Relaxed structures: Pm-3m NbO(100) on Fm-3m Au(100)

1 cell of NbO(100) on 2 of Au(100), with [001] along [001]; the film is strained by −2.3% and −2.3% in the plane and +1.0% along its normal. The learned potential PET-MAD placed the film on the substrate, for up to three pairs of terminations. DFT then relaxed up to 6 Å on each side of the interface, with the rest of the substrate held and the rest of the film rigid, and the same atoms of each slab alone.

The interface (12 Au, 9 Nb and 9 O atoms), relaxed in r2SCAN+rVV10:
30
Lattice="2.9074 2.9074 0 -2.9074 2.9074 0 0 0 38.4" pbc="T T F"
Au -1.451 4.355 7.617
Au 1.456 4.355 7.617
Au 0.001 2.9 9.654
Au 0.001 5.807 9.654
Au -1.447 1.457 11.722
Au -1.447 4.364 11.722
Au 0.001 0.015 13.749
Au 0.001 2.923 13.732
Au -1.46 1.483 15.765
Au 1.445 1.485 15.762
Au -0.015 2.949 17.72
Au -0.018 0.048 18.023
Nb -1.471 1.512 19.999
Nb 1.431 1.511 20.008
O -0.02 2.969 20.465
Nb -0.02 0.059 22.167
O -1.473 1.514 22.159
O 1.433 1.515 22.161
Nb -1.476 1.514 24.277
Nb 1.435 1.513 24.28
O -0.02 2.967 24.25
Nb -0.02 0.06 26.338
O -1.474 1.516 26.409
O 1.431 1.517 26.41
O -0.018 2.969 28.421
Nb -1.467 1.511 28.619
Nb 1.433 1.517 28.621
Nb -0.017 0.068 30.534
O -1.468 1.521 30.664
O 1.434 1.518 30.665

The strained slab of Pm-3m NbO(100) alone (9 Nb and 9 O atoms), relaxed in r2SCAN+rVV10:
18
Lattice="2.9074 2.9074 0 -2.9074 2.9074 0 0 0 25.6" pbc="T T F"
O -0.077 3.059 7.141
Nb -1.53 1.605 7.81
Nb 1.377 1.606 7.811
Nb -0.076 0.151 9.749
O -1.53 1.605 9.917
O 1.377 1.605 9.917
O -0.076 3.058 11.955
Nb -1.531 1.606 12.055
Nb 1.378 1.605 12.055
Nb -0.076 0.15 14.1
O -1.53 1.607 14.172
O 1.375 1.607 14.173
O -0.074 3.059 16.184
Nb -1.522 1.601 16.382
Nb 1.378 1.607 16.384
Nb -0.073 0.158 18.297
O -1.524 1.611 18.427
O 1.378 1.608 18.428
